Relaxed surfaces of Al5Te4Se4 (F-43m)

Miller indices refer to the conventional cell with roughly a = 10.9 Å. A slab's termination, or an adsorbate's site, needn't be the most stable one. Unless it was free, the lattice is the bulk crystal's, which may come from another functional.

A (100) slab (10 Al, 8 Se and 8 Te atoms), relaxed in r2SCAN:
26
Lattice="7.8671 0 0 0 7.8671 0 0 0 22.8184" pbc="T T F"
Te 2.187 0 6.933
Te 5.68 0 6.933
Se 2.202 3.934 7.339
Se 5.665 3.934 7.339
Al 3.934 2.142 7.71
Al 3.934 5.725 7.71
Al 0 0 8.452
Al 2.247 3.934 9.854
Al 5.62 3.934 9.854
Te 0 2.117 10.045
Te 0 5.75 10.045
Se 3.934 2.094 10.11
Se 3.934 5.773 10.11
Se 1.839 0 12.709
Se 6.028 0 12.709
Te 1.816 3.934 12.773
Te 6.051 3.934 12.773
Al 0 1.686 12.964
Al 0 6.181 12.964
Al 3.934 3.934 14.367
Al 1.792 0 15.108
Al 6.075 0 15.108
Se 0 1.731 15.479
Se 0 6.136 15.479
Te 3.934 1.747 15.886
Te 3.934 6.12 15.886

A (210) slab (25 Al, 20 Se and 20 Te atoms), relaxed in r2SCAN with the first 27 atoms held:
65
Lattice="11.1258 0 0 -5.5629 12.439 0 0 0 28.2301" pbc="T T F"
Al 0 2.488 11.627
Te 7.061 6.794 12.106
Se 4.257 0.736 12.211
Al 6.741 0.907 12.154
Te 9.628 0.478 12.297
Se 1.306 6.879 12.363
Al -1.179 6.936 12.534
Al 4.384 3.015 13.208
Se 6.869 3.072 13.379
Te 4.065 9.473 13.445
Se -1.306 9.215 13.531
Te 1.498 3.158 13.637
Al 1.179 9.045 13.588
Al 5.563 7.463 14.115
Al 1.179 5.882 14.642
Te 1.498 11.769 14.593
Se -1.306 5.711 14.699
Te 4.065 5.454 14.785
Se -4.257 11.855 14.851
Al 4.384 11.912 15.022
Al -1.179 7.99 15.696
Te 4.065 2.009 15.933
Se 1.306 8.047 15.867
Se 9.82 1.752 16.019
Al 1.179 1.581 16.076
Te 7.061 8.133 16.125
Al 5.563 0 16.603
Te 1.436 9.877 6.82
Se 6.236 10.629 6.976
Al 3.883 10.181 7.771
Te 3.929 0.289 8.202
Al -5 12.29 8.806
Al -0.217 10.41 8.858
Se 3.733 12.266 8.886
Te -1.881 8.342 8.979
Al 6.832 9.375 9.04
Te 1.267 2.341 9.251
Se 4.541 8.5 9.413
Se 6.984 2.094 9.9
Al 4.606 1.934 10.159
Te -1.485 4.618 10.839
Al 4.236 10.619 10.811
Se -4.374 11.03 10.777
Se 4.296 4.219 10.938
Te 1.329 10.631 11.057
Al 6.795 4.132 11.267
Al -4.331 10.795 16.963
Te 1.329 4.296 17.174
Se 4.296 10.708 17.292
Al 4.236 4.308 17.419
Te -1.485 10.309 17.391
Se 6.752 3.897 17.453
Al 10.168 0.554 18.071
Se 1.421 0.394 18.33
Se 4.541 6.427 18.817
Te 6.83 0.146 18.979
Al 6.832 5.552 19.191
Se 3.733 2.661 19.344
Te -1.881 6.585 19.251
Al 6.125 2.637 19.424
Al -0.217 4.517 19.372
Te 9.491 2.199 20.028
Al 3.883 4.745 20.459
Se 6.236 4.298 21.254
Te 1.436 5.049 21.41

A (111) slab (20 Al, 16 Se and 16 Te atoms), relaxed in r2SCAN with the first 18 atoms held:
52
Lattice="7.8671 0 0 0 13.6263 0 0 0 27.107" pbc="T T F"
Al 2.267 1.309 11.887
Al 5.6 1.309 11.887
Al 3.934 4.196 11.887
Al 1.667 8.122 11.887
Al 6.2 8.122 11.887
Al 0 11.009 11.887
Se 3.934 2.271 13.468
Se 0 9.084 13.468
Te 0 2.096 13.553
Te 2.118 5.765 13.553
Te 5.749 5.765 13.553
Te 3.934 8.909 13.553
Te 1.815 12.578 13.553
Te 6.052 12.578 13.553
Al 0 4.542 14.418
Al 3.934 11.355 14.418
Al 0 0 15.589
Al 3.934 6.813 15.589
Te 1.111 8.576 6.939
Te 5.719 1.647 7.012
Te 2.215 1.652 6.998
Al 0.039 1.027 8.149
Al 3.958 2.077 9.143
Al 2.378 7.893 9.057
Al 7.864 9.125 9.201
Te 4.325 6.695 10.155
Se 0.237 6.906 10.322
Se 2.171 3.342 10.41
Se 5.746 3.317 10.439
Se 1.999 10.086 10.385
Se 6.084 10.149 10.357
Te 0.046 0.006 10.513
Se 3.947 0.063 10.497
Se 1.945 8.135 16.523
Se 1.941 1.348 16.571
Se 5.971 1.334 16.613
Se 5.741 8.044 16.835
Te 7.589 4.8 17.049
Te 3.905 11.641 17.014
Se 3.761 5.046 17.438
Se 0.014 11.981 17.59
Al 0.042 2.282 17.683
Al 3.768 9.167 17.738
Al 1.746 6.246 17.971
Al 1.822 13.48 18.473
Al 6.167 13.523 18.548
Al 5.095 6.67 18.731
Se 0.074 1.207 19.813
Se 3.806 8.316 19.941
Te 3.976 13.479 20.074
Te 1.125 6.71 20.45
Te 6.491 5.515 20.617

A (110) slab (15 Al, 12 Se and 12 Te atoms), relaxed in r2SCAN:
39
Lattice="7.8671 0 0 0 11.1258 0 0 0 26.3634" pbc="T T F"
Te 0 9.326 6.92
Se 0 4.549 7.488
Al 0 6.956 8.061
Al 0 10.944 8.991
Te 2.087 1.547 9.106
Te 5.78 1.547 9.106
Al 1.539 4.321 9.477
Al 6.328 4.321 9.477
Se 1.938 6.785 9.461
Se 5.929 6.785 9.461
Te 3.934 4.006 10.988
Al 0 6.769 11.111
Se 0 4.222 11.328
Te 0 9.658 11.308
Se 3.934 9.871 11.329
Al 3.934 1.207 11.493
Se 2.1 1.351 13.182
Se 5.767 1.351 13.182
Al 3.934 5.502 13.182
Te 1.864 7.09 13.182
Te 6.003 7.09 13.182
Al 2.26 10.024 13.182
Al 5.607 10.024 13.182
Al 3.934 1.207 14.871
Se 0 4.222 15.035
Se 3.934 9.871 15.034
Te 0 9.658 15.055
Al 0 6.769 15.252
Te 3.934 4.006 15.375
Al 1.539 4.321 16.886
Al 6.328 4.321 16.886
Se 1.938 6.785 16.903
Se 5.929 6.785 16.903
Te 2.087 1.547 17.257
Te 5.78 1.547 17.257
Al 0 10.944 17.373
Al 0 6.956 18.302
Se 0 4.549 18.875
Te 0 9.326 19.443
